Relaxed point defects in Li5TaO5 (C2/m)

Each is one defect in a periodic cell, named by the atoms that it adds and removes. Nearby atoms may have rearranged, and its site needn't be the most stable one. Unless it was free, the lattice is the bulk crystal's, which may come from another functional.

C in place of one O atom (CLi40O39Ta8, charge -2), loosely relaxed in r2SCAN:
88
Lattice="9.7086 0 0.0067 1.8551 7.9852 -5.4887 -1.8551 7.9852 5.4887" pbc="T T T"
Li 11.535 7.964 -5.452
Li 4.331 7.978 -4.641
O 9.679 7.875 -4.51
O 7.52 5.948 -3.693
O 2.692 7.879 -3.711
O 7.512 9.984 -3.702
Li 3.01 5.965 -3.506
Li 7.943 7.954 -3.5
Li 2.973 9.977 -3.495
Ta 0.928 3.995 -2.745
O 0.929 5.892 -2.744
Ta 5.783 5.988 -2.743
O 5.787 7.98 -2.746
Ta 10.635 8.05 -2.74
C 0.929 9.982 -2.748
Ta 5.783 9.981 -2.743
Ta 0.929 11.915 -2.743
Li 3.654 3.976 -1.983
Li 8.555 5.965 -1.98
Li 3.618 7.955 -1.984
Li 8.592 9.981 -1.991
Li 3.623 12.007 -1.987
O 8.881 3.959 -1.776
O 4.045 5.951 -1.793
O 8.87 7.88 -1.773
O 4.054 9.977 -1.784
O 8.87 12.084 -1.775
O 6.709 1.997 -0.987
O 1.881 3.955 -0.992
O 6.689 5.992 -0.989
O 1.884 7.878 -0.974
O 6.71 9.981 -0.996
O 1.888 12.086 -0.973
O 6.688 13.969 -0.989
Li 2.337 5.964 -0.863
Li 2.278 9.978 -0.937
Li 2.338 13.999 -0.863
Li 2.35 1.996 -0.841
Li 7.217 3.998 -0.818
Li 7.231 7.977 -0.845
Li 7.232 11.984 -0.844
Li 4.881 1.997 0.005
Li 9.678 4.013 0.038
Li 4.854 5.989 0.002
Li 0.028 7.965 -0.033
Li 4.829 9.98 -0.002
Li 0.028 11.998 -0.034
Li 4.854 13.974 0.001
Li 2.476 3.999 0.848
Li 2.491 7.978 0.821
Li 7.359 9.98 0.844
Li 2.493 11.983 0.821
Li 7.432 1.996 0.939
Li 7.371 6.013 0.865
Li 7.37 13.948 0.864
O 2.999 1.996 0.998
O 7.826 4.1 0.976
O 3.02 5.985 0.992
O 7.831 8.019 0.994
O 3.002 9.98 0.991
O 7.832 11.94 0.994
O 3.02 13.978 0.992
O 0.838 4.097 1.777
O 5.664 6.025 1.797
O 0.829 8.018 1.78
O 5.665 9.981 1.79
O 0.829 11.942 1.778
Li 6.093 4.021 1.986
Li 1.154 6.012 1.983
Li 6.055 8.001 1.986
Li 1.181 9.98 1.963
Li 6.056 11.961 1.986
O 3.92 3.997 2.748
Ta 3.927 5.988 2.746
O -0.927 6.087 2.745
Ta -0.927 7.983 2.742
O 3.93 7.992 2.747
Ta 3.928 9.981 2.747
O 8.78 9.982 2.748
O 3.926 11.97 2.747
Li 6.699 6.012 3.509
Li 1.798 8.001 3.507
Li 6.675 9.981 3.528
O 2.19 6.031 3.695
O 7.025 8.02 3.712
O 2.19 9.98 3.702
O 0.022 8.023 4.497
Li 5.363 7.978 4.672

C in place of one O atom (CLi40O39Ta8, atomic moments summing to 1.2 μB), loosely relaxed in r2SCAN:
88
Lattice="9.7086 0 0.0067 1.8551 7.9852 -5.4887 -1.8551 7.9852 5.4887" pbc="T T T"
Li 4.355 7.98 -4.643
O 9.698 7.949 -4.491
O 7.522 5.973 -3.693
O 2.673 7.949 -3.698
O 7.522 9.981 -3.694
Li 3.055 5.953 -3.52
Li 7.906 7.974 -3.509
Li 3.088 9.981 -3.531
O 0.931 5.912 -2.749
Ta 5.781 5.985 -2.744
Ta 10.636 7.899 -2.74
O 5.783 7.984 -2.745
C 0.928 9.981 -2.747
Ta 5.783 9.981 -2.743
Li 3.663 3.979 -1.978
Li 8.506 5.953 -1.967
Li 3.656 7.975 -1.977
Li 8.478 9.981 -1.955
Li 3.658 11.987 -1.977
O 8.892 3.97 -1.784
O 4.041 5.975 -1.793
O 8.891 7.947 -1.787
O 4.044 9.98 -1.792
O 8.891 12.014 -1.787
O 6.708 1.998 -0.99
O 1.863 3.969 -0.993
O 6.708 5.99 -0.995
O 1.864 7.948 -0.994
O 6.715 9.98 -0.994
O 1.867 12.011 -0.995
O 6.709 13.973 -0.994
Li 2.366 1.996 -0.84
Li 7.209 3.994 -0.841
Li 2.365 5.954 -0.84
Li 7.209 7.979 -0.842
Li 2.374 9.981 -0.836
Li 7.209 11.982 -0.842
Li 2.363 14.008 -0.842
Li 0.001 0.009 0
Li 4.855 1.997 -0.001
Li 0.002 3.984 -0.002
Li 4.854 5.989 0.001
Li 9.708 7.992 0.005
Li 4.855 9.98 0.005
Li 9.709 11.967 0.004
Li 4.854 13.974 0.001
Li 7.335 1.996 0.839
Li 2.5 3.997 0.845
Li 7.342 6.023 0.841
Li 2.499 7.984 0.844
Li 7.345 9.98 0.845
Li 2.5 11.977 0.843
Li 7.344 13.939 0.843
O 2.995 1.997 0.998
O 7.844 4.032 0.997
O 3.001 5.987 0.997
O 7.848 8.004 0.996
O 3.003 9.98 0.993
O 7.846 11.953 0.996
O 2.999 13.974 0.996
O 0.819 4.029 1.789
O 5.667 6.003 1.796
O 0.817 8.009 1.788
O 5.666 9.98 1.796
O 0.817 11.951 1.786
Li 6.052 4.003 1.98
Li 1.201 6.024 1.971
Li 6.047 7.997 1.982
Li 1.206 9.98 1.965
Li 6.047 11.965 1.98
O 3.927 3.993 2.748
Ta -0.927 4.076 2.743
Ta 3.928 5.991 2.746
O -0.922 6.065 2.75
Ta -0.927 8.018 2.744
O 3.928 7.987 2.747
Ta 3.927 9.981 2.746
O 8.78 9.981 2.748
Ta -0.927 11.943 2.741
O 3.927 11.975 2.745
Li 6.652 6.024 3.524
Li 1.808 7.998 3.512
Li 6.65 9.981 3.526
O 2.187 6.004 3.696
O 7.037 8.009 3.705
O 2.189 9.981 3.696
O 0.007 8.011 4.498
Li 5.354 7.984 4.648

C in place of one O atom (CLi40O39Ta8, charge +2, atomic moments summing to 1.2 μB), loosely relaxed in r2SCAN:
88
Lattice="9.7086 0 0.0067 1.8551 7.9852 -5.4887 -1.8551 7.9852 5.4887" pbc="T T T"
O 3.131 7.988 -5.372
Li 4.854 7.986 -4.512
O 9.588 7.985 -4.509
C 2.705 7.986 -4.142
O 7.547 5.928 -3.689
O 7.547 10.041 -3.689
Li 3.09 5.845 -3.52
Li 7.881 7.985 -3.531
Li 3.09 10.125 -3.519
O 0.948 5.972 -2.796
O 5.842 7.985 -2.8
Ta 10.615 7.985 -2.796
O 0.947 9.998 -2.795
Ta 0.956 3.981 -2.713
O 5.718 3.978 -2.731
Ta 5.809 5.963 -2.75
Ta 5.809 10.008 -2.75
Ta 0.956 11.989 -2.713
O 5.719 11.992 -2.73
Li 3.701 3.982 -1.961
Li 8.535 5.959 -1.984
Li 8.535 10.01 -1.984
Li 3.701 11.987 -1.961
Li 3.736 7.985 -1.933
O 8.923 3.971 -1.778
O 4.057 6.016 -1.814
O 8.924 7.985 -1.828
O 4.058 9.955 -1.813
O 8.923 12 -1.777
O 1.894 7.985 -1.101
O 6.731 2.029 -0.997
O 1.897 4.039 -0.98
O 6.732 5.989 -1.013
Li 7.182 7.985 -0.965
O 6.733 9.981 -1.013
O 1.897 11.931 -0.98
O 6.731 13.943 -0.996
Li 2.381 5.994 -0.866
Li 2.381 9.976 -0.865
Li 2.356 2.133 -0.805
Li 7.249 3.987 -0.825
Li 7.249 11.983 -0.825
Li 2.357 13.837 -0.807
Li 0.117 7.985 -0.106
Li 4.891 2.055 0.004
Li 0.018 4.037 0.025
Li 4.821 5.99 -0.005
Li 4.821 9.98 -0.005
Li 0.017 11.933 0.025
Li 4.891 13.916 0.003
Li 7.268 5.933 0.768
Li 2.509 7.985 0.791
Li 7.268 10.038 0.768
Li 7.352 2.025 0.853
Li 2.523 4.065 0.867
O 7.831 7.985 0.895
Li 2.524 11.906 0.867
Li 7.352 13.945 0.853
O 3.053 2.021 0.983
O 7.89 4.093 1.034
O 2.996 6.042 1.003
O 2.995 9.927 1.004
O 7.889 11.877 1.034
O 3.052 13.951 0.982
O 0.834 4.056 1.818
O 5.659 5.983 1.781
O 0.775 7.985 1.812
O 5.659 9.987 1.781
O 0.835 11.913 1.817
Li 6.092 4.013 1.975
Li 1.187 6.013 2.019
Li 5.871 7.985 1.967
Li 1.187 9.957 2.02
Li 6.092 11.957 1.975
Ta 8.648 7.985 2.539
Ta 3.931 5.974 2.749
Ta 3.931 9.995 2.75
O 3.976 7.985 2.795
O -0.834 6.08 2.965
O -0.834 9.89 2.964
Li 2.049 7.985 3.349
Li 6.653 5.977 3.517
Li 6.653 9.994 3.517
O 6.978 7.986 3.562
O 2.185 6.069 3.72
O 2.184 9.902 3.721
Li 5.142 7.986 4.556
Li 7.293 7.984 5.318

C in place of one O atom (CLi40O39Ta8, charge +4), loosely relaxed in r2SCAN:
88
Lattice="9.7086 0 0.0067 1.8551 7.9852 -5.4887 -1.8551 7.9852 5.4887" pbc="T T T"
Li 4.348 7.994 -4.656
O 9.66 7.997 -4.528
O 7.546 6.033 -3.708
O 7.523 9.971 -3.682
O 2.659 7.963 -3.613
Li 2.993 6.015 -3.475
Li 7.805 8.069 -3.454
Li 3.038 9.992 -3.474
Ta 10.546 8.003 -2.91
Ta 5.926 6.027 -2.779
O 5.652 4.06 -2.695
Ta 5.788 10.066 -2.746
Ta 0.946 11.961 -2.723
O 5.794 7.992 -2.601
O 0.976 6.074 -2.487
O 1.1 9.91 -2.496
Li 3.864 8.186 -2.043
Li 3.701 12.048 -2.042
Li 3.617 3.889 -1.922
Li 8.597 5.976 -1.877
Li 8.51 10.015 -1.908
O 8.896 3.994 -1.799
O 4.05 10.064 -1.8
O 8.924 11.977 -1.773
O 8.974 8.028 -1.736
O 3.966 6.015 -1.454
O 6.674 1.977 -1.037
O 1.814 3.848 -0.981
O 6.767 5.941 -1.002
O 6.717 10.083 -1.01
O 1.887 12.105 -0.996
O 6.695 13.998 -0.98
Li 2.36 1.926 -0.846
Li 7.246 3.96 -0.85
Li 1.62 5.63 -0.768
Li 7.1 8.013 -0.848
Li 2.42 10.27 -0.843
Li 7.292 11.951 -0.788
Li 2.342 14.006 -0.837
C 3.4 6.79 -0.542
Li 4.805 1.928 -0.019
Li 9.63 3.797 0.029
Li 4.84 10.011 -0.011
Li 0.054 12.06 0.009
Li 4.753 14.007 -0.026
Li 5.267 5.649 0.062
Li 9.39 8.097 0.089
O 3.079 6.133 0.547
Li 7.229 2.056 0.755
Li 2.492 3.802 0.839
Li 7.312 9.991 0.847
Li 7.329 13.95 0.807
Li 7.461 5.982 0.906
Li 2.491 12.056 0.905
O 2.991 1.904 1.01
O 7.856 3.867 1.031
O 7.752 7.999 0.99
Li 2.591 8.14 1.002
O 2.934 10.037 0.977
O 7.858 12.099 1.015
O 2.981 14.045 1.079
O 0.764 7.947 1.651
O 0.809 4.019 1.764
O 5.681 5.948 1.82
O 5.624 10.057 1.78
O 0.81 12.079 1.843
Li 5.996 8.013 1.913
Li 1.15 10.002 1.932
Li 6.09 3.955 2.007
Li 0.983 5.998 2.046
Li 6.093 11.962 1.958
O 3.835 4.066 2.547
O 3.916 7.975 2.599
O 8.779 9.98 2.621
O 8.732 5.977 2.654
Ta 8.741 7.978 2.704
Ta 3.887 10.044 2.716
Ta 8.773 11.918 2.736
Ta 4.018 6.032 2.848
Li 6.78 5.981 3.475
Li 1.775 7.995 3.454
Li 6.617 9.985 3.482
O 2.196 6.03 3.596
O 7.039 7.996 3.687
O 2.158 9.931 3.661
O -0.018 7.971 4.44
Li 5.361 8.069 4.576
Li -1.734 7.996 5.392

C in place of one O atom (CLi40O39Ta8, charge -1, atomic moments summing to 0.6 μB), relaxed in r2SCAN:
88
Lattice="9.7086 0 0.0067 1.8551 7.9852 -5.4887 -1.8551 7.9852 5.4887" pbc="T T T"
Li 1.86 7.971 -5.479
Li 4.342 7.965 -4.645
O 9.691 7.951 -4.493
O 7.524 5.956 -3.693
O 2.689 7.86 -3.719
O 7.514 9.979 -3.702
Li 3.032 5.949 -3.519
Li 7.915 7.954 -3.485
Li 3 9.972 -3.499
O 0.934 5.899 -2.747
Ta 5.783 5.978 -2.745
O 5.788 7.973 -2.747
Ta 10.636 7.979 -2.742
Ta 5.784 9.975 -2.745
C 10.636 9.977 -2.741
Li 3.658 3.972 -1.983
Li 8.532 5.948 -1.969
Li 3.645 7.956 -2.001
Li 8.565 9.976 -1.991
Li 3.652 11.996 -2.005
O 8.89 3.958 -1.777
O 4.042 5.96 -1.797
O 8.877 7.86 -1.771
O 4.053 9.972 -1.788
O 8.88 12.093 -1.772
O 6.704 1.992 -0.989
O 1.877 3.96 -0.997
O 6.694 5.968 -0.988
O 1.87 7.954 -0.997
O 6.72 9.977 -1.001
O 1.876 11.998 -0.994
O 6.694 13.983 -0.988
Li 2.35 5.96 -0.861
Li 2.365 9.974 -0.866
Li 2.349 13.994 -0.86
Li 2.356 1.991 -0.841
Li 7.214 3.984 -0.834
Li 7.225 7.964 -0.845
Li 7.227 11.987 -0.845
Li 4.856 1.991 0
Li 0.007 3.996 0.011
Li 4.856 5.984 -0.001
Li 9.708 7.97 -0.011
Li 4.856 9.974 0
Li 9.709 11.98 -0.012
Li 4.855 13.969 -0.001
Li 2.487 4.002 0.845
Li 2.496 7.983 0.832
Li 7.356 9.975 0.842
Li 2.499 11.968 0.834
Li 7.347 1.99 0.866
Li 7.36 6.005 0.857
Li 7.358 13.945 0.856
O 2.992 1.991 1.001
O 7.839 4.017 0.994
O 3.017 6 0.986
O 7.835 8.003 0.997
O 3.009 9.974 0.989
O 7.835 11.946 0.995
O 3.016 13.953 0.987
O 0.836 4.107 1.77
O 5.669 6.006 1.795
O 0.822 8.012 1.778
O 5.669 9.976 1.793
O 0.824 11.939 1.776
Li 6.067 4.011 2.001
Li 1.177 6.02 1.97
Li 6.054 7.994 1.982
Li 1.187 9.976 1.963
Li 6.055 11.958 1.981
Ta -0.924 3.988 2.74
O 3.921 3.994 2.745
Ta 3.928 5.99 2.744
O -0.921 6.062 2.745
Ta -0.927 7.985 2.741
O 3.931 7.986 2.745
Ta 3.929 9.976 2.744
O 8.781 9.973 2.747
Ta -0.925 11.96 2.739
O 3.928 11.965 2.744
Li 6.678 6.018 3.52
Li 1.801 7.995 3.507
Li 6.67 9.976 3.525
O 2.186 6.012 3.693
O 7.034 8.011 3.71
O 2.188 9.976 3.695
O 0.018 8.009 4.493
Li 5.358 7.984 4.655

C in place of one O atom (CLi40O39Ta8, charge +1, atomic moments summing to 0.6 μB), loosely relaxed in r2SCAN:
88
Lattice="9.7086 0 0.0067 1.8551 7.9852 -5.4887 -1.8551 7.9852 5.4887" pbc="T T T"
Li 4.376 8.073 -4.595
O 9.758 8.155 -4.417
O 7.528 6.028 -3.721
O 2.685 8.041 -3.667
O 7.522 9.999 -3.697
Li 3.013 5.985 -3.559
Li 7.95 8.007 -3.516
Li 3.076 10.016 -3.493
O 5.7 7.987 -2.856
Ta 5.774 5.991 -2.797
O 10.643 5.987 -2.82
Ta 0.968 8.031 -2.67
Ta 5.795 9.972 -2.737
O 5.827 11.982 -2.642
C 1.048 10.167 -2.285
Li 3.787 11.952 -2.074
Li 3.635 3.994 -1.991
Li 8.523 6 -2.006
Li 3.716 7.925 -2.012
Li 8.474 9.991 -1.959
O 8.803 12.095 -1.894
O 8.899 4.002 -1.839
O 4.04 5.951 -1.833
O 8.915 7.963 -1.764
O 4.079 9.989 -1.763
O 1.413 11.033 -1.223
O 6.681 6.03 -1.053
O 6.726 2.005 -1.002
O 1.842 3.994 -1.046
Li 7.171 4.014 -0.975
O 6.745 9.91 -0.992
O 6.719 14.05 -0.972
O 1.915 7.84 -0.942
Li 7.149 12.006 -0.884
Li 2.386 2.053 -0.838
Li 2.372 5.951 -0.848
Li 7.266 7.972 -0.808
Li 2.391 14.231 -0.843
Li 2.539 9.668 -0.729
Li 0.078 4.01 -0.12
Li 9.578 11.838 -0.059
Li 4.831 2.043 -0.002
Li 4.791 5.991 -0.016
Li 0.029 7.916 0.043
Li 4.939 9.956 0.014
Li 4.879 13.976 -0.008
Li 0.011 0.089 0.054
Li 7.203 6.052 0.725
Li 7.28 2.018 0.794
Li 2.461 4.018 0.802
O 7.742 4.082 0.88
Li 2.519 7.89 0.922
Li 7.387 9.957 0.874
O 7.826 11.958 0.947
O 2.96 13.905 0.945
Li 7.384 13.989 0.868
O 2.997 2.104 1.019
O 2.993 5.928 1.026
O 3.037 9.968 1.006
Li 2.583 11.922 1.001
O 7.895 7.849 1.06
O 0.804 11.958 1.705
O 0.734 4.045 1.769
O 5.638 6.031 1.789
O 0.833 7.958 1.833
O 5.695 9.929 1.804
Li 1.196 9.974 1.934
Li 6.04 11.97 1.941
Li 5.881 4.03 1.981
Li 1.19 5.993 2.043
Li 6.095 7.975 1.998
Ta 8.611 4.137 2.535
Ta 3.949 9.972 2.748
O 8.766 9.975 2.685
O 3.984 11.977 2.686
Ta 8.78 12.005 2.681
Ta 3.923 6.003 2.774
Ta -0.892 8.008 2.805
O 3.837 7.984 2.758
O -0.747 5.992 3.135
Li 1.856 8.057 3.519
Li 6.69 9.989 3.505
Li 6.621 6.054 3.583
O 2.179 5.932 3.728
O 7.067 7.999 3.741
O 2.204 10.043 3.687
O 0.066 8.133 4.537
Li 5.393 8.028 4.703

C in place of one O atom (CLi40O39Ta8, charge +3, atomic moments summing to 0.6 μB), loosely relaxed in r2SCAN:
88
Lattice="9.7086 0 0.0067 1.8551 7.9852 -5.4887 -1.8551 7.9852 5.4887" pbc="T T T"
Li 4.346 7.99 -4.642
O 9.662 7.998 -4.529
O 7.513 6.032 -3.691
O 7.52 9.963 -3.682
O 2.656 7.97 -3.617
Li 3.047 9.992 -3.478
Li 3.002 6.013 -3.429
Li 7.797 8.045 -3.449
Ta 10.548 7.993 -2.907
O 5.667 4.048 -2.694
Ta 5.87 6.02 -2.745
Ta 5.781 10.05 -2.742
Ta 0.945 11.959 -2.726
O 5.78 7.994 -2.617
O 0.963 6.056 -2.533
O 1.089 9.907 -2.497
Li 3.854 8.153 -1.974
Li 3.702 12.043 -2.031
Li 3.621 3.926 -1.912
Li 8.575 5.972 -1.894
Li 8.51 10.009 -1.914
O 8.877 3.986 -1.806
O 4.045 10.06 -1.799
O 8.919 11.974 -1.777
O 8.977 8.018 -1.737
O 3.96 6.001 -1.506
O 6.67 1.971 -1.029
O 1.793 3.856 -0.992
O 6.775 5.956 -0.993
O 6.719 10.06 -1.01
O 1.879 12.098 -0.993
O 6.676 14.005 -1.012
Li 1.903 5.689 -0.894
Li 2.356 1.938 -0.842
Li 7.227 3.973 -0.841
Li 7.103 8.005 -0.847
Li 2.412 10.256 -0.844
Li 7.263 11.957 -0.811
Li 2.354 14.003 -0.839
C 3.493 6.859 -0.443
Li 4.804 1.946 -0.015
Li 9.665 3.856 0.014
Li 4.82 9.93 -0.008
Li 0.036 12.057 0.006
Li 4.77 14.006 -0.028
Li 5.229 5.843 0.064
Li 9.411 8.059 0.089
O 3.125 6.039 0.649
Li 7.235 2.048 0.762
Li 2.507 3.876 0.826
Li 7.306 9.996 0.844
Li 7.294 13.942 0.799
Li 7.456 5.972 0.911
Li 2.478 12.054 0.902
O 2.992 1.921 1.006
O 7.863 3.869 1.03
O 7.759 7.996 0.99
Li 2.611 8.13 0.96
O 2.924 10.047 0.983
O 7.836 12.081 1.007
O 2.974 14.036 1.078
O 0.771 7.96 1.665
O 0.811 4.001 1.778
O 5.707 5.956 1.841
O 5.617 10.042 1.781
O 0.793 12.062 1.834
Li 5.99 8.006 1.908
Li 1.145 10.007 1.939
Li 6.077 3.965 1.992
Li 1.034 5.996 1.986
Li 6.058 11.966 1.959
O 3.855 4.049 2.593
O 3.901 7.988 2.606
O 8.768 9.976 2.625
O 8.743 5.976 2.653
Ta 8.743 7.978 2.706
Ta 3.882 10.032 2.717
Ta 8.753 11.918 2.735
Ta 3.994 6.03 2.786
Li 1.778 7.991 3.447
Li 6.747 5.981 3.489
Li 6.609 9.983 3.487
O 2.189 6.025 3.591
O 7.037 7.995 3.693
O 2.153 9.94 3.666
O -0.02 7.971 4.446
Li 5.344 8.043 4.569
Li -1.741 7.993 5.399
